Relaxed structures from a DFT study of the CsCl-type NiAl(110) / about 10 Å of melt-quenched Ti2ON / CsCl-type NiAl(110) junction

They can include metastable forms and reference structures, such as a clean host or a free molecule. Learned potentials proposed many of the starting structures, and made any amorphous part.

The stack (Al80N21Ni80O21Ti42), relaxed in r2SCAN under constraints:
244
Lattice="9.9204 0 0 3.3068 9.353 0 0 0 42" pbc="T T F"
Ni 1.653 1.169 6.5
Al 4.133 1.169 6.5
Ni 6.614 1.169 6.5
Al 9.094 1.169 6.5
Al 2.48 3.507 6.5
Ni 4.96 3.507 6.5
Al 7.44 3.507 6.5
Ni 9.92 3.507 6.5
Ni 3.307 5.846 6.5
Al 5.787 5.846 6.5
Ni 8.267 5.846 6.5
Al 10.747 5.846 6.5
Al 4.133 8.184 6.5
Ni 6.614 8.184 6.5
Al 9.094 8.184 6.5
Ni 11.574 8.184 6.5
Ni 0 0 8.525
Al 2.48 0 8.525
Ni 4.96 0 8.525
Al 7.44 0 8.525
Al 0.827 2.338 8.525
Ni 3.307 2.338 8.525
Al 5.787 2.338 8.525
Ni 8.267 2.338 8.525
Ni 1.653 4.676 8.525
Al 4.133 4.676 8.525
Ni 6.614 4.676 8.525
Al 9.094 4.676 8.525
Al 2.48 7.015 8.525
Ni 4.96 7.015 8.525
Al 7.44 7.015 8.525
Ni 9.92 7.015 8.525
Al 4.136 1.143 10.548
Ni 6.608 1.175 10.518
Al 9.094 1.168 10.531
Al 2.484 3.497 10.524
Ni 4.977 3.495 10.544
Al 7.447 3.508 10.546
Ni 9.931 3.495 10.532
Ni 3.288 5.841 10.538
Ni 8.251 5.859 10.547
Al 10.731 5.851 10.539
Ni 11.545 8.186 10.525
Ni 1.657 1.148 10.556
Al 5.78 5.845 10.561
Al 4.117 8.184 10.551
Ni 6.588 8.173 10.582
Al 9.067 8.184 10.56
Al 7.402 0.029 12.531
Ni 3.335 2.332 12.505
Al 9.126 4.64 12.524
Ni 1.681 4.685 12.53
Al 4.148 4.678 12.55
Al 2.448 0 12.643
Ni 9.854 0.011 12.563
Al 0.857 2.303 12.573
Al 5.796 2.319 12.597
Ni 8.299 2.329 12.56
Ni 6.619 4.639 12.586
Ni 4.916 7.035 12.585
Al 7.395 7.014 12.648
Ni 9.854 6.998 12.594
Al 12.365 7.031 12.551
Ni 8.252 9.327 12.634
Al 4.109 1.205 14.538
Al 2.541 3.435 14.495
Ni 10.062 3.523 14.549
Ni 8.401 5.699 14.489
Ni 3.312 5.867 14.53
Ni 11.508 8.281 14.495
Ni 6.63 1.11 14.597
Al 7.455 3.441 14.593
Ni 4.936 3.526 14.595
Al 5.793 5.835 14.573
Al 10.795 5.87 14.588
Al 9.111 8.151 14.62
Al 4.021 8.269 14.617
Al 9.111 1.238 14.664
Ni 1.667 1.199 14.755
Ni 6.4 8.225 14.755
N 7.675 4.931 16.082
O 8.033 8.192 16.075
Ti 2.266 4.825 16.724
Ti 9.186 3.841 16.842
Ti 4.458 6.704 16.825
Ti 6.046 3.938 16.947
Ti 7.267 6.578 16.914
Ti 11.376 7.782 16.884
Ti 0.679 0.576 17.142
Ti 3.627 2.338 17.171
Ti 7.752 1.506 17.264
N 5.608 1.836 17.283
Ti 8.742 9.211 17.569
N 9.683 2.186 17.909
N 10.598 4.569 17.873
N 2.732 6.347 17.899
O 4.701 8.27 17.994
N 12.152 9.213 17.958
N 5.736 5.671 18.077
O 2.261 1.308 18.177
N 7.449 3.326 18.299
N 9.907 7.602 18.29
O 7.228 8.282 18.483
Ti 1.394 2.985 18.833
Ti 3.916 4.809 18.944
Ti 10.928 6.021 19.056
Ti 3.15 7.855 19.101
Ti 5.925 2.308 19.343
Ti 5.848 7.28 19.33
O 3.934 2.712 19.406
Ti 7.074 4.877 19.458
Ti 10.77 9.279 19.5
O 5.455 0.284 19.73
Ti 3.478 0.722 19.694
Ti 8.716 2.547 19.699
Ti 8.621 7.468 19.885
O 2.196 4.417 20.073
O 4.256 6.531 20.256
O 5.399 8.908 20.601
O 10.131 1.658 20.712
O 5.696 3.942 20.684
N 7.307 1.588 20.769
N 9.998 6.152 20.823
N 7.053 6.561 20.83
N 12.061 8.346 20.759
O 8.379 4.123 20.851
Ti 3.549 3.144 21.472
Ti 5.552 5.62 21.73
N 3.754 1.088 21.845
Ti 5.776 0.745 21.903
Ti 8.826 0.709 21.853
Ti 1.668 1.125 21.938
Ti 11.358 5.035 21.858
Ti 3.368 7.308 21.959
Ti 10.621 7.628 21.991
Ti 7.174 3.131 22.119
O 8.687 8.077 22.074
Ti 6.726 8.354 22.084
O 1.701 3.114 22.239
O 3.589 5.158 22.153
Ti 8.423 5.763 22.183
O 5.236 7.191 22.94
N 3.502 9.094 22.987
O 9.831 4.61 23.095
O 8.741 2.317 23.195
N 6.791 4.813 23.172
N 11.865 6.563 23.241
N 5.94 2.082 23.341
O 10.63 9.26 23.252
O 3.875 3.355 23.665
O 1.907 1.444 23.969
Ti 10.486 3.005 23.991
Ti 4.006 1.402 24.06
Ti 3.283 5.138 24.173
N 6.922 8.673 24.239
Ti 6.588 6.496 24.337
Ti 12.02 8.254 24.326
Ti 8.921 8.38 24.315
Ti 4.937 8.9 24.285
Ti 5.71 3.712 24.41
Ti 7.568 1.526 24.54
Ti 10.383 5.888 24.49
N 8.526 6.483 24.473
N 4.879 5.583 25.19
Ni 2.126 4.397 26.409
Al 6.574 9.06 26.491
Al 1.52 2.032 26.576
Ni 8.959 2.081 26.589
Al 8.225 6.733 26.553
Al 3.137 6.789 26.588
Ni 3.959 9.069 26.572
Ni 3.97 2.104 26.67
Al 9.694 4.346 26.665
Ni 7.243 4.442 26.727
Ni 5.661 6.736 26.671
Ni 10.651 6.875 26.736
Ni 8.998 9.213 26.655
Al 11.405 9.176 26.738
Al 6.372 2.215 26.757
Al 4.648 4.455 26.784
Ni 2.325 0.912 28.604
Al 3.082 3.287 28.635
Ni 8.928 5.631 28.631
Al 11.417 5.581 28.627
Al 4.801 7.965 28.636
Ni 7.269 7.958 28.586
Al 4.774 0.945 28.683
Al 9.763 0.927 28.651
Ni 7.25 0.961 28.705
Ni 10.577 3.25 28.651
Ni 5.574 3.307 28.743
Al 8.101 3.274 28.679
Al 6.452 5.623 28.69
Ni 3.969 5.676 28.69
Ni 12.245 7.939 28.688
Al 9.741 7.977 28.689
Al 1.477 2.089 30.676
Ni 3.956 2.121 30.698
Al 6.432 2.109 30.714
Ni 8.911 2.09 30.682
Ni 2.283 4.436 30.682
Ni 7.245 4.446 30.707
Al 9.731 4.436 30.679
Al 4.759 4.464 30.711
Al 3.117 6.78 30.707
Ni 5.604 6.796 30.71
Al 8.083 6.788 30.673
Ni 10.556 6.765 30.684
Ni 3.951 9.106 30.683
Al 6.437 9.121 30.666
Ni 8.911 9.124 30.713
Al 11.394 9.112 30.699
Ni 2.293 0.934 32.712
Al 4.773 0.934 32.712
Ni 7.253 0.934 32.712
Al 9.733 0.934 32.712
Al 3.12 3.272 32.712
Ni 5.6 3.272 32.712
Al 8.08 3.272 32.712
Ni 10.56 3.272 32.712
Ni 3.946 5.61 32.712
Al 6.426 5.61 32.712
Ni 8.906 5.61 32.712
Al 11.387 5.61 32.712
Al 4.773 7.948 32.712
Ni 7.253 7.948 32.712
Al 9.733 7.948 32.712
Ni 12.213 7.948 32.712
Al 1.466 2.103 34.737
Ni 3.946 2.103 34.737
Al 6.426 2.103 34.737
Ni 8.906 2.103 34.737
Ni 2.293 4.441 34.737
Al 4.773 4.441 34.737
Ni 7.253 4.441 34.737
Al 9.733 4.441 34.737
Al 3.12 6.779 34.737
Ni 5.6 6.779 34.737
Al 8.08 6.779 34.737
Ni 10.56 6.779 34.737
Ni 3.946 9.118 34.737
Al 6.426 9.118 34.737
Ni 8.906 9.118 34.737
Al 11.387 9.118 34.737

The stack (Al80N21Ni80O21Ti42), relaxed in r2SCAN under constraints:
244
Lattice="9.9204 0 0 3.3068 9.353 0 0 0 42" pbc="T T F"
Ni 1.653 1.169 6.5
Al 4.133 1.169 6.5
Ni 6.614 1.169 6.5
Al 9.094 1.169 6.5
Al 2.48 3.507 6.5
Ni 4.96 3.507 6.5
Al 7.44 3.507 6.5
Ni 9.92 3.507 6.5
Ni 3.307 5.846 6.5
Al 5.787 5.846 6.5
Ni 8.267 5.846 6.5
Al 10.747 5.846 6.5
Al 4.133 8.184 6.5
Ni 6.614 8.184 6.5
Al 9.094 8.184 6.5
Ni 11.574 8.184 6.5
Ni 0 0 8.525
Al 2.48 0 8.525
Ni 4.96 0 8.525
Al 7.44 0 8.525
Al 0.827 2.338 8.525
Ni 3.307 2.338 8.525
Al 5.787 2.338 8.525
Ni 8.267 2.338 8.525
Ni 1.653 4.676 8.525
Al 4.133 4.676 8.525
Ni 6.614 4.676 8.525
Al 9.094 4.676 8.525
Al 2.48 7.015 8.525
Ni 4.96 7.015 8.525
Al 7.44 7.015 8.525
Ni 9.92 7.015 8.525
Ni 1.645 1.219 10.51
Al 4.133 1.188 10.538
Ni 9.914 3.495 10.517
Al 5.785 5.848 10.538
Ni 8.279 5.791 10.504
Ni 6.619 8.199 10.485
Al 9.119 8.156 10.544
Ni 6.598 1.131 10.559
Al 9.082 1.159 10.567
Ni 4.95 3.527 10.568
Al 7.431 3.478 10.555
Al 2.473 3.55 10.568
Al 10.766 5.834 10.574
Ni 3.329 5.885 10.57
Al 4.131 8.203 10.556
Ni 11.588 8.161 10.589
Al 7.465 6.999 12.414
Al 2.463 0.041 12.464
Ni 8.284 9.349 12.538
Ni 9.915 0 12.623
Al 5.778 2.324 12.562
Ni 8.242 2.302 12.622
Ni 3.271 2.368 12.565
Al 10.717 2.402 12.565
Al 9.13 4.614 12.558
Al 4.112 4.711 12.598
Ni 6.596 4.678 12.572
Ni 4.967 7.04 12.579
Ni 9.983 6.977 12.621
Al 10.76 9.319 12.613
Ni 11.574 4.73 12.708
Al 2.5 7.026 12.678
Ni 8.292 5.878 14.326
Ni 6.646 8.169 14.266
Ni 1.638 1.166 14.42
Ni 4.926 3.466 14.489
Ni 6.568 1.179 14.577
Al 9.157 1.242 14.602
Al 7.427 3.58 14.615
Al 9.083 8.11 14.589
Al 4.117 1.036 14.661
Al 2.468 3.465 14.655
Ni 3.36 5.845 14.698
Al 5.886 5.835 14.669
Ni 11.609 8.107 14.779
Al 4.228 8.198 14.755
Ni 9.857 3.537 14.857
Al 10.757 5.809 14.896
N 7.859 0.665 15.924
Ti 8.439 5.617 16.744
N 6.33 6.011 16.654
Ti 6.97 7.99 16.678
N 4.056 0.671 16.849
Ti 1.992 0.955 16.794
Ti 4.391 2.665 16.812
O 4.626 8.292 16.821
Ti 4.447 6.238 16.969
Ti 6.144 0.344 17.11
Ti 12.399 9.107 17.062
Ti 8.234 2.478 17.174
Ti 11.217 3.938 17.268
N 8.934 7.556 17.277
N 6.231 2.5 17.426
O 4.308 4.428 17.647
Ti 10.824 6.896 17.687
Ti 6.346 4.441 17.928
N 2.559 2.462 17.997
O 0.477 0.771 18.19
O 9.765 3.261 18.338
O 7.764 0.944 18.427
N 1.852 5.213 18.625
O 12.233 8.036 18.733
O 6.542 8.141 18.681
O 4.324 6.623 18.825
N 7.948 5.377 18.875
Ti 3.59 0.866 19.062
Ti 4.657 8.564 19.069
O 5.578 0.072 19.28
Ti 3.389 3.7 19.32
Ti 8.212 7.326 19.284
Ti 6.085 2.023 19.413
O 5.642 3.933 19.706
Ti 10.321 1.858 19.844
Ti 10.023 4.764 19.808
Ti 2.68 6.496 19.896
O 10.212 7.024 19.876
Ti 10.892 9.02 19.884
N 1.997 0.655 20.34
Ti 7.402 4.379 20.502
O 1.731 3.341 20.552
N 4.299 2 20.666
N 9.114 0.614 20.75
N 9.051 3.241 20.833
O 3.694 5.01 20.875
O 4.173 7.809 20.998
N 7.532 7.973 21.111
O 8.836 5.53 21.429
Ti 7.835 1.857 21.68
Ti 5.232 0.44 21.792
Ti 5.072 3.455 21.8
Ti 2.62 1.894 21.868
O 6.119 5.154 21.904
Ti 5.827 8.682 21.935
O 10.466 8.893 22.019
Ti 2.196 4.599 22.122
Ti 10.171 6.783 22.056
O 12.168 6.678 22.155
Ti 12.651 8.674 22.202
Ti 4.437 6.295 22.289
Ti 7.401 6.536 22.437
Ti 9.503 3.942 22.642
N 6.127 2.124 22.878
O 1.017 0.309 23.038
N 3.703 0.545 23.086
N 1.479 3.136 23.268
N 8.847 2.164 23.432
N 5.799 7.272 23.498
N 8.842 7.419 23.531
N 3.813 5.029 23.61
O 7.88 4.768 23.835
O 12.161 8.54 24.097
Ti 10.461 1.738 24.274
Ti 7.362 2.859 24.345
Ti 10.177 8.735 24.309
Ti 4.843 1.586 24.383
Ti 2.308 6.519 24.368
Ti 7.255 8.342 24.41
Ti 5.779 5.44 24.516
Ti 2.915 3.662 24.607
Ti 4.334 8.241 24.589
Ti 9.184 5.947 24.745
N 6.662 1.133 25.379
Ni 5.369 0.195 26.621
Al 2.887 0.333 26.608
Ni 2.064 5.023 26.682
Ni 5.509 7.259 26.715
Ni 10.467 7.273 26.653
Ni 0.456 0.372 26.801
Al 7.945 0.368 26.765
Al 6.22 2.625 26.819
Al 1.296 2.665 26.824
Ni 3.769 2.65 26.767
Ni 7.114 4.902 26.802
Al 7.943 7.221 26.823
Ni 8.767 2.691 26.877
Al 4.555 4.971 26.867
Al 3.011 7.333 26.869
Al 9.594 4.914 27.073
Al 9.586 8.477 28.748
Ni 2.15 1.435 28.814
Al 4.611 1.433 28.76
Ni 7.093 1.46 28.825
Al 9.577 1.468 28.841
Al 2.952 3.807 28.805
Al 6.257 6.126 28.815
Al 11.24 6.159 28.825
Al 4.64 8.475 28.773
Ni 7.11 8.482 28.778
Ni 12.047 8.502 28.816
Ni 5.427 3.775 28.866
Al 7.902 3.788 28.875
Ni 10.431 3.768 28.935
Ni 3.792 6.149 28.882
Ni 8.718 6.173 28.915
Ni 0.486 0.268 30.847
Al 2.962 0.273 30.838
Ni 5.439 0.286 30.818
Ni 3.788 2.601 30.837
Ni 10.374 7.317 30.842
Al 7.915 0.288 30.853
Al 1.323 2.598 30.878
Al 6.265 2.614 30.864
Ni 8.758 2.623 30.879
Ni 2.116 4.951 30.853
Al 4.596 4.954 30.865
Ni 7.064 4.968 30.873
Al 9.563 4.972 30.882
Al 2.936 7.305 30.859
Ni 5.413 7.299 30.86
Al 7.893 7.324 30.864
Ni 2.126 1.454 32.877
Al 4.606 1.454 32.877
Ni 7.086 1.454 32.877
Al 9.566 1.454 32.877
Al 2.953 3.792 32.877
Ni 5.433 3.792 32.877
Al 7.913 3.792 32.877
Ni 10.393 3.792 32.877
Ni 3.78 6.13 32.877
Al 6.26 6.13 32.877
Ni 8.74 6.13 32.877
Al 11.22 6.13 32.877
Al 4.606 8.469 32.877
Ni 7.086 8.469 32.877
Al 9.566 8.469 32.877
Ni 12.047 8.469 32.877
Ni 0.473 0.285 34.902
Al 2.953 0.285 34.902
Ni 5.433 0.285 34.902
Al 7.913 0.285 34.902
Al 1.299 2.623 34.902
Ni 3.78 2.623 34.902
Al 6.26 2.623 34.902
Ni 8.74 2.623 34.902
Ni 2.126 4.961 34.902
Al 4.606 4.961 34.902
Ni 7.086 4.961 34.902
Al 9.566 4.961 34.902
Al 2.953 7.299 34.902
Ni 5.433 7.299 34.902
Al 7.913 7.299 34.902
Ni 10.393 7.299 34.902

The stack (Al80N21Ni80O21Ti42), relaxed in r2SCAN under constraints:
244
Lattice="9.9204 0 0 3.3068 9.353 0 0 0 42" pbc="T T F"
Ni 1.653 1.169 6.5
Al 4.133 1.169 6.5
Ni 6.614 1.169 6.5
Al 9.094 1.169 6.5
Al 2.48 3.507 6.5
Ni 4.96 3.507 6.5
Al 7.44 3.507 6.5
Ni 9.92 3.507 6.5
Ni 3.307 5.846 6.5
Al 5.787 5.846 6.5
Ni 8.267 5.846 6.5
Al 10.747 5.846 6.5
Al 4.133 8.184 6.5
Ni 6.614 8.184 6.5
Al 9.094 8.184 6.5
Ni 11.574 8.184 6.5
Ni 0 0 8.525
Al 2.48 0 8.525
Ni 4.96 0 8.525
Al 7.44 0 8.525
Al 0.827 2.338 8.525
Ni 3.307 2.338 8.525
Al 5.787 2.338 8.525
Ni 8.267 2.338 8.525
Ni 1.653 4.676 8.525
Al 4.133 4.676 8.525
Ni 6.614 4.676 8.525
Al 9.094 4.676 8.525
Al 2.48 7.015 8.525
Ni 4.96 7.015 8.525
Al 7.44 7.015 8.525
Ni 9.92 7.015 8.525
Ni 1.664 1.181 10.542
Al 4.142 1.16 10.518
Ni 6.62 1.165 10.522
Al 2.465 3.525 10.546
Ni 4.953 3.504 10.514
Ni 3.301 5.857 10.525
Ni 6.626 8.16 10.529
Al 9.11 8.172 10.54
Ni 11.597 8.183 10.549
Al 9.097 1.183 10.553
Al 7.438 3.524 10.578
Ni 9.902 3.533 10.567
Al 5.794 5.84 10.575
Ni 8.28 5.846 10.57
Al 10.748 5.85 10.567
Al 4.148 8.176 10.558
Al 7.455 0.01 12.539
Ni 3.354 2.334 12.522
Al 5.812 2.349 12.527
Al 10.732 2.362 12.539
Al 4.139 4.676 12.502
Al 5.806 9.321 12.525
Ni 8.282 9.348 12.522
Ni 0.031 0.003 12.571
Ni 8.262 2.373 12.631
Ni 11.562 4.715 12.635
Al 7.426 7.032 12.584
Ni 9.916 7.007 12.61
Al 12.395 7.035 12.6
Ni 6.617 4.708 12.687
Al 9.098 4.68 12.659
Ni 4.954 6.99 12.652
Ni 1.706 1.143 14.439
Ni 6.622 1.194 14.508
Al 2.489 3.413 14.493
Ni 5 3.495 14.476
Ni 3.35 5.798 14.475
Al 4.167 1.151 14.554
Al 9.124 1.166 14.589
Ni 8.249 5.926 14.591
Al 9.063 8.175 14.584
Ni 11.474 8.228 14.573
Ni 6.595 8.264 14.622
Ni 9.994 3.437 14.67
Al 4.09 8.154 14.697
Al 7.493 3.513 14.785
Al 5.81 5.91 14.833
Al 10.748 5.871 14.784
N 3.485 4.274 15.878
O 10.824 5.768 16.674
Ti 1.99 0.574 16.766
Ti 6.03 0.563 16.812
O 7.493 3.55 16.784
Ti 9.013 4.894 16.819
Ti 5.502 3.771 16.878
N 5.594 5.861 16.931
Ti 7.096 7.253 16.903
Ti 12.275 8.825 16.855
Ti 3.626 5.882 17.036
Ti 1.728 3.724 17.109
Ti 8.854 2.101 17.267
N 0.349 0.699 17.713
N 5.099 1.992 17.749
O 8.446 8.538 17.717
Ti 9.845 7.091 17.822
N 2.577 2.094 17.981
O 5.905 8.468 17.994
N 7.572 0.674 18.08
O 2.905 7.489 18.105
N 9.863 3.531 18.3
N 8.009 6.018 18.414
N 2.551 4.803 18.455
Ti 3.88 0.589 18.902
Ti 3.935 3.401 18.994
Ti 5.952 5.875 19.02
N 6.013 4.001 19.079
Ti 6.43 1.945 19.237
Ti 1.044 1.904 19.253
Ti 8.052 4.054 19.266
Ti 4.218 8.642 19.286
Ti 10.795 4.79 19.669
Ti 3.045 6.222 19.726
N 10.607 6.924 19.69
Ti 11.273 8.925 19.78
O 9.554 0.736 20.073
N 2.229 0.508 20.232
O 7.832 8.513 20.264
N 4.737 1.838 20.447
Ti 8.633 6.75 20.382
O 1.753 3.238 20.792
O 9.013 4.771 20.802
N 4.115 4.932 20.81
O 7.311 2.872 20.852
O 6.59 6.348 20.969
N 3.109 7.741 20.956
Ti 5.407 3.521 21.414
Ti 5.705 0.13 21.55
Ti 3.04 1.89 21.476
Ti 6.313 8.576 21.568
Ti 10.981 7.11 21.788
N 10.962 9.237 21.836
Ti 4.677 6.703 21.857
Ti 9.617 0.065 21.971
Ti 10.347 4.075 22.18
O 9.598 2.182 22.352
Ti 2.875 4.53 22.375
N 9.025 7.262 22.395
Ti 7.896 3.231 22.604
Ti 7.442 5.982 22.779
O 2.47 0.724 22.929
N 4.069 2.932 22.9
N 6.289 4.384 23.25
O 11.281 5.772 23.296
N 6.102 7.479 23.289
O 9.01 4.662 23.51
O 3.869 5.82 23.524
O 5.511 0.533 23.551
O 1.479 3.168 23.66
Ti 7.535 0.09 23.811
O 7.69 2.025 24.047
N 12.929 9.288 24.007
Ti 5.704 2.658 24.085
Ti 2.771 7.237 24.325
Ti 4.953 8.848 24.332
Ti 9.762 1.853 24.374
Ti 2.896 2.069 24.414
Ti 9.511 6.563 24.412
Ti 7.715 8.435 24.368
Ti 5.522 5.913 24.595
O 7.601 6.256 24.821
O 10.901 7.858 24.903
Ti 10.917 4.481 24.979
Ni 3.682 0.773 26.479
Al 4.451 3.199 26.605
Al 7.761 5.581 26.612
Al 1.167 0.874 26.725
Ni 3.701 7.795 26.73
Al 6.114 0.914 26.784
Ni 2.021 3.159 26.759
Al 9.378 3.209 26.819
Al 2.826 5.523 26.768
Al 6.099 7.886 26.782
Al 11.074 7.896 26.751
Ni 8.576 0.916 26.884
Ni 6.874 3.277 26.888
Ni 10.139 5.624 26.931
Ni 8.598 7.965 26.9
Ni 5.306 5.482 26.966
Al 2.835 1.999 28.746
Ni 10.281 2.01 28.817
Ni 5.286 2.076 28.821
Al 7.776 2.073 28.822
Ni 3.665 4.337 28.793
Ni 8.581 4.419 28.823
Al 11.089 4.352 28.792
Al 4.439 6.717 28.839
Ni 6.942 6.721 28.789
Ni 11.888 6.7 28.794
Ni 5.275 9.035 28.813
Al 12.746 9.029 28.76
Al 7.746 9.103 28.796
Ni 10.261 9.091 28.804
Al 6.134 4.37 28.885
Al 9.401 6.77 28.873
Al 1.163 0.869 30.837
Ni 3.64 0.889 30.824
Al 6.121 0.89 30.835
Ni 8.6 0.861 30.818
Ni 2 3.206 30.814
Al 4.471 3.218 30.848
Al 9.439 3.208 30.828
Al 2.812 5.543 30.827
Ni 10.258 5.537 30.833
Ni 3.625 7.888 30.846
Al 6.119 7.899 30.834
Ni 8.589 7.925 30.843
Al 11.076 7.889 30.834
Ni 6.972 3.221 30.868
Ni 5.293 5.572 30.856
Al 7.778 5.573 30.852
Al 2.817 2.05 32.859
Ni 5.297 2.05 32.859
Al 7.777 2.05 32.859
Ni 10.257 2.05 32.859
Ni 3.644 4.388 32.859
Al 6.124 4.388 32.859
Ni 8.604 4.388 32.859
Al 11.084 4.388 32.859
Al 4.47 6.726 32.859
Ni 6.95 6.726 32.859
Al 9.431 6.726 32.859
Ni 11.911 6.726 32.859
Ni 5.297 9.065 32.859
Al 7.777 9.065 32.859
Ni 10.257 9.065 32.859
Al 12.737 9.065 32.859
Al 1.164 0.881 34.884
Ni 3.644 0.881 34.884
Al 6.124 0.881 34.884
Ni 8.604 0.881 34.884
Ni 1.99 3.219 34.884
Al 4.47 3.219 34.884
Ni 6.95 3.219 34.884
Al 9.431 3.219 34.884
Al 2.817 5.557 34.884
Ni 5.297 5.557 34.884
Al 7.777 5.557 34.884
Ni 10.257 5.557 34.884
Ni 3.644 7.895 34.884
Al 6.124 7.895 34.884
Ni 8.604 7.895 34.884
Al 11.084 7.895 34.884
